Relaxed point defects in BaZrS3 (Pnma)

Each is one defect in a periodic cell, named by the atoms that it adds and removes. Nearby atoms may have rearranged, and its site needn't be the most stable one. Unless it was free, the lattice is the bulk crystal's, which may come from another functional.

S in place of one Ba atom (Ba11S37Zr12, charge -4), loosely relaxed in r2SCAN:
60
Lattice="8.7982 3.8997 0 0 11.6991 0 0 -3.8997 14.4431" pbc="T T T"
S 5.943 8.785 0.129
S 5.987 12.662 0.123
S 3.128 2.565 0.203
Zr 1.884 4.871 0.236
S 6.023 4.884 0.213
S 3.108 7.163 0.191
Zr 1.451 0.971 0.9
Zr 1.439 8.775 0.881
S 8.794 6.932 1.356
S 8.763 10.635 1.354
S 8.599 14.607 1.555
Ba 4.908 10.722 2.447
Ba 5.01 2.909 2.574
Ba 4.981 6.859 2.567
S 2.616 4.878 2.844
S 2.472 0.907 3.188
S 2.476 8.837 3.173
S 6.939 4.918 4.185
S 6.906 8.807 4.153
S 6.895 12.606 4.164
Ba 0.675 2.994 4.531
Ba 0.67 6.775 4.527
Ba 0.533 -0.993 4.692
S 4.22 2.945 5.704
S 4.225 6.821 5.739
S 4.212 10.708 5.706
Zr 5.842 8.786 6.347
Zr 5.81 0.954 6.36
Zr 5.842 4.878 6.359
S 1.471 0.991 7.041
S 1.498 4.909 7.056
S 1.49 8.721 7.077
S 7.253 2.905 7.298
S 7.27 6.846 7.292
S 7.266 10.72 7.294
Zr 2.887 2.905 8.064
Zr 2.899 6.828 8.089
Zr 2.892 10.755 8.061
S 4.518 0.972 8.658
S 4.552 4.848 8.676
S 4.537 8.799 8.674
Ba 8.12 4.881 9.751
Ba 8.164 8.781 9.783
Ba 8.205 12.638 9.767
S 1.73 -0.969 10.123
S 1.73 2.931 10.127
S 1.934 6.808 10.302
S 6.393 2.858 11.363
S 6.189 6.848 11.395
S 6.402 10.746 11.402
Ba 3.781 9.122 11.949
Ba 3.802 4.505 11.952
S 3.173 0.954 12.648
S 0.04 0.981 12.84
S 0.23 -2.939 12.978
S 0.208 4.879 12.968
Zr 7.354 2.908 13.604
Zr 7.368 6.798 13.574
Zr 7.355 10.754 13.623
S 2.886 6.822 14.329

S in place of one Ba atom (Ba11S37Zr12, charge +1, atomic moments summing to 0.7 μB), relaxed in r2SCAN:
60
Lattice="8.7982 3.8997 0 0 11.6991 0 0 -3.8997 14.4431" pbc="T T T"
S 5.852 8.74 0.066
S 5.867 12.704 0.062
S 5.889 4.872 0.169
Zr 1.514 0.969 0.847
Zr 1.487 4.9 0.764
Zr 1.429 8.703 0.838
S 8.577 10.708 1.442
S 8.606 6.83 1.577
S 8.597 14.622 1.587
Ba 4.954 10.719 2.508
Ba 4.892 2.933 2.577
Ba 4.902 6.824 2.572
S 2.434 4.878 3.021
S 2.447 8.783 3.045
S 2.464 0.958 3.082
S 6.868 8.77 4.147
S 6.886 12.678 4.117
S 6.88 4.878 4.158
Ba 0.567 -0.973 4.739
Ba 0.564 2.934 4.734
Ba 0.548 6.82 4.671
S 4.204 2.923 5.745
S 4.209 6.818 5.746
S 4.214 10.732 5.729
Zr 5.854 0.97 6.311
Zr 5.831 4.858 6.348
Zr 5.826 8.781 6.346
S 1.506 0.974 7.136
S 1.508 4.911 7.145
S 1.553 8.744 7.114
S 7.279 2.912 7.295
S 7.266 6.828 7.295
S 7.28 10.733 7.284
Zr 2.881 2.958 8.104
Zr 2.997 6.816 8.098
Zr 2.923 10.711 8.091
S 4.551 0.984 8.641
S 4.584 4.838 8.731
S 4.591 8.802 8.73
Ba 8.411 12.668 9.608
Ba 8.227 4.877 9.685
Ba 8.22 8.762 9.679
S 1.872 -0.913 10.251
S 1.821 2.892 10.255
S 1.915 6.809 10.293
S 5.114 0.969 11.35
S 6.245 2.669 11.413
S 6.231 6.826 11.369
S 6.246 10.968 11.418
Ba 3.72 4.746 11.901
Ba 3.72 8.901 11.914
S 0.053 0.903 12.926
S 0.077 4.936 12.932
S 0.144 -2.927 13
Zr 7.291 6.815 13.556
Zr 7.418 2.901 13.887
Zr 7.408 10.768 13.897
S 2.842 6.817 14.349
S 2.852 -0.996 14.401
S 2.843 2.933 14.35

S in place of one Ba atom (Ba11S37Zr12, charge +3, atomic moments summing to 0.6 μB), loosely relaxed in r2SCAN:
60
Lattice="8.7982 3.8997 0 0 11.6991 0 0 -3.8997 14.4431" pbc="T T T"
S 5.935 12.722 0.028
S 5.887 8.75 0.063
Zr 1.494 0.984 0.832
Zr 1.491 4.922 0.862
Zr 1.474 8.695 0.916
S 8.542 6.798 1.506
S 8.587 10.726 1.473
S 8.55 14.649 1.48
Ba 4.914 2.895 2.5
Ba 4.96 10.74 2.5
Ba 4.914 6.852 2.555
S 2.447 0.971 3.055
S 2.459 4.867 3.077
S 2.46 8.792 3.101
S 6.802 4.875 4.116
S 6.89 12.666 4.107
S 6.83 8.785 4.165
Ba 0.517 -0.965 4.691
Ba 0.517 2.934 4.696
Ba 0.553 6.815 4.754
S 4.178 2.894 5.681
S 4.188 10.748 5.69
S 4.122 6.835 5.774
Zr 5.875 0.965 6.318
Zr 5.764 4.88 6.306
Zr 5.792 8.766 6.351
S 1.512 0.975 7.048
S 7.256 2.953 7.236
S 1.497 4.796 7.282
S 7.208 6.817 7.268
S 1.496 8.843 7.276
S 7.272 10.7 7.295
Zr 3.028 2.836 7.938
Zr 3.036 10.823 7.938
Zr 2.93 6.843 8.155
S 4.705 0.972 8.637
S 4.529 4.815 8.751
S 4.528 8.833 8.763
Ba 7.86 4.885 9.643
Ba 8.131 8.727 9.67
Ba 8.172 12.697 9.67
S 2.033 -0.073 10.282
S 2.036 2.019 10.28
S 1.809 6.816 10.322
S 6.149 6.854 11.403
S 6.237 10.703 11.448
S 6.178 2.91 11.489
Ba 3.67 4.727 11.95
Ba 3.66 8.947 11.95
S 5.346 0.916 12.193
S 0.182 -2.879 12.898
S 0.165 1.053 12.912
S 0.239 4.751 12.864
Zr 7.248 6.8 13.581
Zr 7.636 10.529 13.646
Zr 7.575 3.113 13.682
S 5.883 0.932 14.196
S 2.854 -0.954 14.425
S 2.893 2.922 14.432
S 2.854 6.807 14.37

S in place of one Zr atom (Ba12S37Zr11, charge -2), loosely relaxed in r2SCAN:
60
Lattice="8.7982 3.8997 0 0 11.6991 0 0 -3.8997 14.4431" pbc="T T T"
S 5.897 12.599 0.011
S 6.087 4.898 0.099
S 6.056 8.678 0.09
Zr 1.661 4.906 0.776
Zr 1.493 8.798 0.806
S 8.662 10.646 1.431
S 8.441 14.205 1.492
S 8.674 7.016 1.584
S 0.838 1.185 1.866
Ba 5.049 2.935 2.376
Ba 4.914 10.728 2.389
Ba 4.979 6.843 2.49
S 2.488 1.156 3.129
S 2.573 4.884 3.081
S 2.517 8.788 3.083
S 6.84 4.898 4.153
S 6.836 8.822 4.159
S 6.846 12.633 4.151
Ba 0.526 -0.938 4.56
Ba 0.588 6.833 4.602
Ba 0.506 2.978 4.724
S 4.197 2.914 5.709
S 4.188 6.834 5.732
S 4.169 10.747 5.71
Zr 5.828 0.965 6.345
Zr 5.805 4.86 6.354
Zr 5.796 8.79 6.356
S 1.475 0.979 7.112
S 1.478 4.887 7.124
S 1.473 8.778 7.103
S 7.263 2.928 7.279
S 7.237 6.835 7.298
S 7.254 10.722 7.298
Zr 2.921 2.931 8.052
Zr 2.916 6.854 8.071
Zr 2.905 10.726 8.061
S 4.548 0.972 8.677
S 4.547 4.872 8.679
S 4.538 8.786 8.696
Ba 8.221 4.876 9.745
Ba 8.173 8.759 9.77
Ba 8.205 12.632 9.771
S 1.88 -0.983 10.26
S 1.895 2.917 10.251
S 1.884 6.798 10.266
S 6.363 2.915 11.358
S 6.278 6.8 11.364
S 6.291 10.665 11.414
Ba 3.9 0.97 11.899
Ba 3.87 4.843 11.927
Ba 3.66 8.749 12.161
S 0.246 -2.964 12.902
S 0.257 0.977 12.908
S 0.221 4.803 12.894
Zr 7.52 2.863 13.519
Zr 7.377 6.801 13.581
Zr 7.518 10.749 13.576
S 3.03 -0.765 14.298
S 3 2.932 14.316
S 2.955 6.6 14.31

S in place of one Zr atom (Ba12S37Zr11, charge -1, atomic moments summing to 0.7 μB), loosely relaxed in r2SCAN:
60
Lattice="8.7982 3.8997 0 0 11.6991 0 0 -3.8997 14.4431" pbc="T T T"
S 6.021 4.908 0.086
S 6.062 8.667 0.136
S 5.908 12.635 0.064
Zr 1.633 4.958 0.775
Zr 1.465 8.837 0.844
S 1.252 1.223 1.319
S 8.774 6.765 1.529
S 8.651 10.674 1.462
S 8.477 14.408 1.517
Ba 5.034 2.944 2.429
Ba 4.934 10.709 2.429
Ba 4.94 6.821 2.515
S 2.364 1.085 3.033
S 2.525 4.868 3.078
S 2.499 8.785 3.099
S 6.86 8.773 4.137
S 6.853 12.636 4.141
S 6.902 4.894 4.15
Ba 0.581 6.817 4.635
Ba 0.516 -0.998 4.661
Ba 0.523 2.991 4.776
S 4.184 2.914 5.699
S 4.187 6.819 5.732
S 4.166 10.736 5.702
Zr 5.824 0.958 6.34
Zr 5.811 4.859 6.341
Zr 5.804 8.776 6.345
S 1.484 0.975 7.114
S 1.482 4.886 7.148
S 1.478 8.763 7.127
S 7.255 2.918 7.281
S 7.237 6.828 7.299
S 7.25 10.716 7.285
Zr 2.929 2.932 8.073
Zr 2.925 6.843 8.093
Zr 2.914 10.717 8.082
S 4.553 0.968 8.676
S 4.563 4.865 8.682
S 4.551 8.782 8.694
Ba 8.212 4.879 9.747
Ba 8.17 8.76 9.775
Ba 8.198 12.64 9.763
S 1.875 -0.979 10.274
S 1.889 2.926 10.266
S 1.885 6.805 10.286
S 6.332 2.926 11.339
S 6.267 6.813 11.401
S 6.266 10.671 11.403
Ba 3.881 0.99 11.879
Ba 3.852 4.864 11.941
Ba 3.671 8.764 12.153
S 0.206 -2.964 12.9
S 0.229 0.977 12.936
S 0.194 4.828 12.932
Zr 7.458 2.848 13.501
Zr 7.376 6.798 13.599
Zr 7.446 10.742 13.572
S 3.053 -0.715 14.309
S 2.972 2.959 14.338
S 2.946 6.623 14.355

S in place of one Zr atom (Ba12S37Zr11, charge +1, atomic moments summing to 0.7 μB), loosely relaxed in r2SCAN:
60
Lattice="8.7982 3.8997 0 0 11.6991 0 0 -3.8997 14.4431" pbc="T T T"
S 5.89 8.823 0.034
S 5.929 4.86 0.082
S 2.924 10.735 0.137
S 6.001 12.752 0.138
Zr 1.442 4.823 0.867
Zr 1.451 8.515 0.896
S 1.59 12.063 1.078
S 8.618 6.93 1.436
S 8.569 10.711 1.513
S 8.772 14.666 1.482
Ba 4.931 2.935 2.527
Ba 4.985 6.835 2.523
Ba 5.14 10.691 2.569
S 2.444 0.778 2.909
S 2.502 4.869 3.08
S 2.502 8.765 3.073
S 6.901 4.854 4.128
S 6.923 12.706 4.133
S 6.928 8.745 4.176
Ba 0.555 2.909 4.663
Ba 0.6 6.82 4.723
Ba 0.543 -1.016 4.799
S 4.181 2.899 5.688
S 4.198 6.828 5.727
S 4.199 10.732 5.709
Zr 5.845 0.966 6.343
Zr 5.827 4.874 6.328
Zr 5.834 8.764 6.371
S 1.505 0.966 7.117
S 1.503 4.879 7.129
S 1.507 8.771 7.157
S 7.248 2.929 7.293
S 7.273 6.815 7.276
S 7.264 10.726 7.291
Zr 2.926 2.934 8.048
Zr 2.949 6.837 8.082
Zr 2.954 10.733 8.089
S 4.58 0.983 8.67
S 4.577 4.862 8.676
S 4.58 8.78 8.706
Ba 8.201 4.893 9.722
Ba 8.233 8.779 9.717
Ba 8.206 12.688 9.737
S 1.89 -0.95 10.281
S 1.884 2.942 10.256
S 1.901 6.836 10.294
S 6.265 10.707 11.337
S 6.303 2.965 11.361
S 6.258 6.89 11.37
Ba 3.842 1.034 11.834
Ba 3.832 4.886 11.836
Ba 3.733 8.82 11.984
S 0.165 -2.919 12.901
S 0.188 1.032 12.94
S 0.232 4.893 12.985
Zr 7.438 2.931 13.54
Zr 7.326 6.862 13.544
Zr 7.384 10.794 13.467
S 3.016 -0.747 14.34
S 2.942 2.939 14.344

Ba in place of one S atom (Ba13S35Zr12, charge +2), relaxed in r2SCAN:
60
Lattice="8.7982 3.8997 0 0 11.6991 0 0 -3.8997 14.4431" pbc="T T T"
S 6.071 8.75 0.052
S 5.644 12.846 0.131
S 5.747 4.74 0.169
Zr 1.456 0.896 0.824
Zr 1.43 8.822 0.819
Zr 1.649 4.869 1.19
S 8.638 10.593 1.377
S 8.649 6.9 1.458
S 8.596 14.61 1.516
Ba 4.991 2.896 2.624
Ba 5.005 6.883 2.555
Ba 4.866 10.702 2.566
S 2.464 1.014 3.027
S 2.446 8.714 3.029
S 2.624 4.886 3.301
S 6.883 4.895 4.13
S 6.887 12.623 4.125
S 6.877 8.812 4.16
Ba 0.573 -0.981 4.679
Ba 0.519 2.921 4.752
Ba 0.536 6.842 4.793
S 4.165 2.903 5.733
S 4.147 6.854 5.735
S 4.138 10.724 5.739
Zr 5.835 0.937 6.328
Zr 5.723 4.892 6.265
Zr 5.802 8.81 6.345
S 1.54 0.98 7.107
S 7.254 2.877 7.158
S 1.517 4.863 7.191
S 7.223 6.871 7.2
S 1.505 8.785 7.207
S 7.253 10.721 7.304
Zr 2.963 2.925 8.061
Zr 2.956 6.835 8.127
Zr 2.953 10.726 8.082
S 4.61 0.983 8.691
S 4.619 4.854 8.711
S 4.574 8.79 8.747
Ba 8.012 4.854 9.228
Ba 8.224 8.747 9.735
Ba 8.254 12.66 9.736
S 1.834 -0.828 10.324
S 1.877 2.842 10.312
S 1.914 6.781 10.328
S 6.365 10.665 11.386
S 6.65 3.074 11.519
S 6.543 6.691 11.502
Ba 4.202 1.01 11.781
Ba 3.756 8.809 11.887
Ba 3.925 4.852 11.952
Ba 0.549 1.105 12.426
S 0.184 -2.946 12.982
S 0.135 4.82 12.988
Zr 7.374 10.693 13.631
Zr 7.067 7.185 13.845
Zr 7.213 2.549 13.867
S 2.716 -0.815 14.205
S 2.797 2.795 14.257
S 2.919 6.786 14.33

Ba in place of one S atom (Ba13S35Zr12, charge +4), relaxed in r2SCAN:
60
Lattice="8.7982 3.8997 0 0 11.6991 0 0 -3.8997 14.4431" pbc="T T T"
S 5.762 4.706 0.12
S 6.045 8.75 0.067
S 5.679 12.861 0.095
Zr 1.457 0.925 0.862
Zr 1.447 8.792 0.865
Zr 1.646 4.879 1.201
S 8.646 6.916 1.433
S 8.637 10.598 1.37
S 8.616 14.61 1.477
Ba 4.997 6.88 2.621
Ba 4.861 10.706 2.634
Ba 4.998 2.896 2.653
S 2.449 1.022 3.042
S 2.438 8.71 3.052
S 2.607 4.883 3.307
S 6.872 4.892 4.117
S 6.887 12.622 4.113
S 6.872 8.815 4.155
Ba 0.558 -0.982 4.703
Ba 0.505 2.924 4.773
Ba 0.525 6.837 4.819
S 4.162 2.901 5.731
S 4.143 6.852 5.743
S 4.135 10.727 5.741
Zr 5.839 0.936 6.319
Zr 5.721 4.884 6.261
Zr 5.802 8.804 6.344
S 1.551 0.977 7.119
S 7.246 2.888 7.15
S 1.525 4.861 7.199
S 7.213 6.861 7.196
S 1.518 8.786 7.212
S 7.241 10.72 7.3
Zr 2.968 2.929 8.058
Zr 2.957 6.837 8.13
Zr 2.961 10.73 8.08
S 4.623 0.984 8.68
S 4.623 4.854 8.712
S 4.581 8.785 8.747
Ba 8.021 4.855 9.221
Ba 8.237 8.732 9.698
Ba 8.259 12.67 9.696
S 1.852 -0.831 10.332
S 1.895 2.85 10.322
S 1.904 6.785 10.335
S 6.395 10.657 11.368
S 6.66 3.091 11.529
S 6.562 6.675 11.515
Ba 4.215 1.015 11.727
Ba 3.752 8.803 11.837
Ba 3.903 4.859 11.897
Ba 0.606 1.094 12.396
S 0.137 -2.898 12.998
S 0.101 4.772 13.017
Zr 7.432 10.697 13.557
Zr 7.147 2.6 13.873
Zr 7.027 7.131 13.85
S 2.718 -0.83 14.235
S 2.811 2.806 14.279
S 2.889 6.801 14.35

Ba in place of one S atom (Ba13S35Zr12, charge +3, atomic moments summing to 0.6 μB), relaxed in r2SCAN:
60
Lattice="8.7982 3.8997 0 0 11.6991 0 0 -3.8997 14.4431" pbc="T T T"
S 6.075 8.749 0.05
S 5.647 12.843 0.119
S 5.748 4.732 0.15
Zr 1.452 0.909 0.838
Zr 1.43 8.804 0.839
Zr 1.642 4.872 1.201
S 8.638 10.597 1.385
S 8.65 6.901 1.457
S 8.606 14.611 1.504
Ba 4.995 2.897 2.629
Ba 5.006 6.883 2.571
Ba 4.867 10.701 2.589
S 2.458 1.017 3.031
S 2.443 8.71 3.037
S 2.616 4.885 3.306
S 6.875 4.893 4.12
S 6.886 12.623 4.118
S 6.875 8.812 4.159
Ba 0.571 -0.983 4.687
Ba 0.514 2.92 4.76
Ba 0.531 6.842 4.804
S 4.163 2.902 5.73
S 4.146 6.854 5.736
S 4.137 10.727 5.74
Zr 5.838 0.936 6.321
Zr 5.72 4.889 6.257
Zr 5.8 8.807 6.342
S 1.548 0.978 7.113
S 7.249 2.887 7.15
S 1.521 4.863 7.197
S 7.218 6.865 7.193
S 1.512 8.786 7.214
S 7.243 10.72 7.301
Zr 2.964 2.931 8.062
Zr 2.957 6.84 8.13
Zr 2.957 10.733 8.087
S 4.615 0.985 8.683
S 4.619 4.853 8.708
S 4.575 8.788 8.746
Ba 8.012 4.854 9.228
Ba 8.23 8.741 9.732
Ba 8.259 12.662 9.733
S 1.844 -0.824 10.329
S 1.89 2.847 10.316
S 1.918 6.781 10.333
S 6.371 10.662 11.372
S 6.654 3.076 11.519
S 6.545 6.687 11.502
Ba 4.209 1.012 11.759
Ba 3.924 4.852 11.927
Ba 3.753 8.809 11.863
Ba 0.569 1.117 12.416
S 0.179 -2.932 12.987
S 0.133 4.798 12.998
Zr 7.384 10.692 13.605
Zr 7.058 7.172 13.842
Zr 7.197 2.557 13.864
S 2.711 -0.818 14.226
S 2.8 2.798 14.275
S 2.896 6.788 14.342

Ba in place of one Zr atom (Ba13S36Zr11, charge -2), relaxed in r2SCAN:
60
Lattice="8.7982 3.8997 0 0 11.6991 0 0 -3.8997 14.4431" pbc="T T T"
S 5.777 12.627 0.029
S 5.984 4.907 0.109
Zr 1.459 4.894 0.805
Zr 1.423 8.745 0.804
Ba 1.435 0.971 1.029
S 8.554 10.712 1.434
S 8.421 7.184 1.502
S 8.383 14.269 1.502
Ba 5.007 2.927 2.529
Ba 4.997 6.849 2.467
Ba 4.949 10.705 2.54
S 2.53 4.898 3.049
S 2.494 8.759 3.053
S 2.772 0.981 3.575
S 6.958 4.89 4.157
S 6.89 8.789 4.196
S 6.901 12.642 4.199
Ba 0.59 6.82 4.634
Ba 0.64 -0.984 4.695
Ba 0.651 2.944 4.687
S 4.247 6.816 5.738
S 4.275 2.97 5.784
S 4.253 10.679 5.807
Zr 5.858 0.963 6.378
Zr 5.893 4.883 6.36
Zr 5.861 8.756 6.392
S 1.522 4.875 7.125
S 1.523 8.767 7.133
S 1.527 0.973 7.169
S 7.313 2.921 7.311
S 7.323 6.823 7.331
S 7.308 10.718 7.321
Zr 2.963 2.938 8.073
Zr 2.951 6.825 8.08
Zr 2.954 10.718 8.103
S 4.587 0.976 8.712
S 4.594 4.889 8.695
S 4.573 8.749 8.736
Ba 8.222 4.872 9.763
Ba 8.185 8.769 9.774
Ba 8.165 12.658 9.76
S 1.888 -0.98 10.289
S 1.885 2.932 10.256
S 1.874 6.804 10.256
S 6.297 2.95 11.342
S 6.253 6.825 11.33
S 6.215 10.678 11.374
Ba 3.854 1.02 11.898
Ba 3.837 4.834 11.871
Ba 3.74 8.751 11.979
S 0.062 -2.958 12.794
S 0.161 1.016 12.896
S 0.113 4.847 12.908
Zr 7.387 2.952 13.567
Zr 7.275 6.817 13.575
Zr 7.338 10.712 13.582
S 2.941 6.524 14.247
S 2.994 -0.693 14.257
S 2.874 2.929 14.314
S 5.856 4.872 14.43

Ba in place of one Zr atom (Ba13S36Zr11, charge -1, atomic moments summing to 0.7 μB), relaxed in r2SCAN:
60
Lattice="8.7982 3.8997 0 0 11.6991 0 0 -3.8997 14.4431" pbc="T T T"
S 5.859 8.779 0.001
S 5.787 12.626 0.035
S 5.969 4.903 0.101
Zr 1.456 4.898 0.815
Zr 1.425 8.741 0.808
Ba 1.427 0.965 1.046
S 8.553 10.713 1.434
S 8.415 7.183 1.5
S 8.386 14.263 1.503
Ba 5.045 2.944 2.521
Ba 4.987 6.843 2.477
Ba 4.996 10.689 2.53
S 2.525 4.879 3.054
S 2.496 8.778 3.051
S 2.79 0.984 3.588
S 6.962 4.891 4.151
S 6.887 8.789 4.19
S 6.892 12.641 4.193
Ba 0.592 6.821 4.643
Ba 0.612 2.972 4.716
Ba 0.603 10.689 4.723
S 4.236 6.817 5.735
S 4.259 2.953 5.761
S 4.235 10.696 5.785
Zr 5.864 0.959 6.382
Zr 5.887 4.886 6.351
Zr 5.856 8.755 6.383
S 1.52 4.878 7.137
S 1.523 8.767 7.143
S 1.53 0.972 7.153
S 7.299 2.923 7.301
S 7.309 6.825 7.317
S 7.299 10.717 7.308
Zr 2.957 2.934 8.077
Zr 2.947 6.828 8.084
Zr 2.954 10.723 8.108
S 4.587 0.977 8.71
S 4.599 4.876 8.683
S 4.58 8.763 8.728
Ba 8.216 4.871 9.752
Ba 8.19 8.776 9.764
Ba 8.182 12.656 9.756
S 1.887 -0.976 10.29
S 1.88 2.927 10.255
S 1.885 6.809 10.268
S 6.303 2.938 11.339
S 6.257 6.827 11.333
S 6.231 10.691 11.369
Ba 3.852 1.018 11.892
Ba 3.841 4.832 11.861
Ba 3.754 8.755 11.969
S 0.067 -2.954 12.832
S 0.16 1.013 12.898
S 0.122 4.852 12.905
Zr 7.376 2.955 13.564
Zr 7.303 6.82 13.564
Zr 7.322 10.695 13.58
S 2.993 -0.703 14.271
S 2.873 2.927 14.314
S 2.957 6.53 14.259

Zr in place of one S atom (Ba12S35Zr13, charge +2, atomic moments summing to 1 μB), loosely relaxed in r2SCAN:
60
Lattice="8.7982 3.8997 0 0 11.6991 0 0 -3.8997 14.4431" pbc="T T T"
S 2.842 2.894 0
S 2.839 10.747 0.001
S 5.88 4.877 0.073
S 5.895 8.766 0.083
S 5.901 12.673 0.085
Zr 1.346 0.969 0.816
Zr 1.396 4.876 0.903
Zr 1.392 8.766 0.904
S 8.565 6.811 1.508
S 8.563 10.723 1.522
S 8.556 14.636 1.518
Ba 4.994 2.964 2.49
Ba 4.984 10.693 2.485
Ba 4.917 6.832 2.551
S 2.464 4.864 3.09
S 2.449 8.799 3.096
S 2.471 0.966 3.25
S 6.88 4.903 4.182
S 6.862 8.795 4.188
S 6.778 12.642 4.177
Ba 0.389 3.039 4.647
Ba 0.343 -1.079 4.67
Ba 0.545 6.829 4.68
Zr 3.116 0.964 5.709
S 4.275 3.13 5.733
S 4.28 10.502 5.739
S 4.262 6.831 5.784
Zr 5.897 4.951 6.413
Zr 5.913 8.712 6.43
Zr 5.999 0.965 6.472
S 1.457 4.964 7.127
S 1.459 8.702 7.13
S 7.434 6.785 7.34
S 7.366 2.963 7.38
S 7.306 10.703 7.418
Zr 2.995 3.312 8.125
Zr 2.958 6.826 8.101
Zr 3.017 10.34 8.136
S 4.025 0.977 8.245
S 4.648 4.986 8.797
S 4.655 8.644 8.805
Ba 8.167 4.859 9.842
Ba 8.223 8.779 9.811
Ba 8.281 12.661 9.802
S 1.882 2.914 10.237
S 1.906 -0.98 10.254
S 1.926 6.813 10.309
S 6.249 2.875 11.388
S 6.276 6.818 11.42
S 6.256 10.759 11.388
Ba 3.751 0.97 11.973
Ba 3.783 4.867 11.999
Ba 3.807 8.761 11.993
S 0.183 -2.928 12.998
S 0.169 0.954 12.973
S 0.167 4.887 12.975
Zr 7.291 2.938 13.602
Zr 7.359 6.825 13.594
Zr 7.302 10.707 13.591
S 2.83 2.926 14.414

Zr in place of one S atom (Ba12S35Zr13, charge +4), loosely relaxed in r2SCAN:
60
Lattice="8.7982 3.8997 0 0 11.6991 0 0 -3.8997 14.4431" pbc="T T T"
S 5.924 4.915 0.024
S 7.19 8.812 0.022
S 5.631 13.005 0.1
Zr 1.588 8.725 0.949
Zr 1.425 0.541 1.045
Zr 0.94 5.132 1.03
S 0.038 2.638 1.612
S 8.574 14.518 1.612
S 8.477 11.128 1.757
Ba 4.939 6.802 2.535
Ba 4.959 2.977 2.668
Ba 4.997 10.709 2.66
S 2.358 4.876 2.975
S 2.605 0.944 3.098
S 2.565 8.746 3.151
S 6.918 8.731 4.111
S 6.865 4.861 4.151
S 6.845 12.683 4.17
Ba 0.595 2.888 4.751
Ba 0.586 6.814 4.845
Ba 0.585 10.669 4.761
S 4.124 6.781 5.73
S 4.162 10.662 5.725
S 4.1 2.895 5.782
Zr 5.794 0.881 6.344
Zr 5.716 4.86 6.264
Zr 5.813 8.757 6.288
S 1.631 0.916 7.067
S 7.223 2.818 7.129
S 7.206 6.825 7.174
S 1.557 8.723 7.219
S 1.502 4.8 7.261
S 7.228 10.675 7.282
Zr 2.945 2.867 8.069
Zr 2.978 6.77 8.125
Zr 3.022 10.651 8.111
S 4.634 8.696 8.736
S 4.608 0.988 8.752
S 4.602 4.764 8.779
Ba 8.142 4.755 9.038
Ba 8.158 8.735 9.711
Ba 8.297 12.653 9.68
S 1.903 -0.954 10.25
S 1.912 6.736 10.322
S 1.595 2.647 10.474
S 6.344 10.751 11.361
S 7.014 3.296 11.54
S 6.554 6.722 11.615
Ba 4.019 1.031 11.842
Ba 3.781 8.763 11.804
Ba 3.688 4.809 11.905
Zr 8.637 5.297 12.142
S 0.505 -3.241 13.009
S 0.239 4.932 13.045
S 1.444 -0.039 13.355
Zr 7.343 10.773 13.57
Zr 7.817 2.509 13.779
Zr 7.258 7.386 13.958
S 2.805 2.875 14.433
S 3.086 6.71 14.43

Zr in place of one S atom (Ba12S35Zr13, charge +6), loosely relaxed in r2SCAN:
60
Lattice="8.7982 3.8997 0 0 11.6991 0 0 -3.8997 14.4431" pbc="T T T"
S 5.705 4.81 0.049
S 5.7 12.736 0.024
Zr 1.392 0.859 0.786
Zr 1.226 8.795 0.835
Zr 1.281 4.896 1.076
S 8.443 10.681 1.41
S 8.508 14.622 1.435
S 8.568 6.75 1.742
Ba 4.881 10.661 2.524
Ba 4.939 2.888 2.564
Ba 4.842 6.783 2.666
S 2.419 0.991 2.94
S 2.372 8.683 2.935
S 2.418 4.827 3.118
S 6.839 8.725 4.137
S 6.875 12.63 4.08
S 6.849 4.824 4.154
Ba 0.557 -1.012 4.687
Ba 0.508 6.787 4.773
Ba 0.536 2.867 4.855
S 4.153 2.86 5.728
S 4.159 10.696 5.691
S 4.146 6.746 5.777
Zr 5.882 0.91 6.282
Zr 5.79 4.815 6.313
Zr 5.821 8.724 6.326
S 1.521 0.906 7.224
S 7.268 2.861 7.245
S 1.592 8.733 7.159
S 1.538 4.783 7.283
S 7.216 6.79 7.26
S 7.265 10.663 7.252
Zr 2.998 2.869 7.99
Zr 3.054 10.68 7.957
Zr 3.013 6.791 8.127
S 4.658 0.907 8.632
S 4.607 8.754 8.729
S 4.625 4.698 8.846
Ba 8.009 4.891 9.461
Ba 8.411 12.59 9.509
Ba 8.13 8.708 9.71
S 1.839 6.839 10.282
S 1.912 -0.831 10.369
S 2.009 2.605 10.483
S 6.335 10.779 11.277
Ba 5.084 1.748 11.444
S 6.117 6.737 11.363
Ba 3.805 8.874 11.832
Ba 3.452 4.969 11.946
Zr 1.837 0.782 12.227
S 8.359 4.675 12.81
S 8.697 1.122 12.908
S 0 4.795 12.912
Zr 7.263 10.706 13.527
Zr 7.038 6.95 13.574
S 2.604 2.584 14.017
S 2.594 -0.809 14.118
Zr 7.291 2.767 14.212
S 2.733 6.796 14.304
S 5.677 4.692 14.428
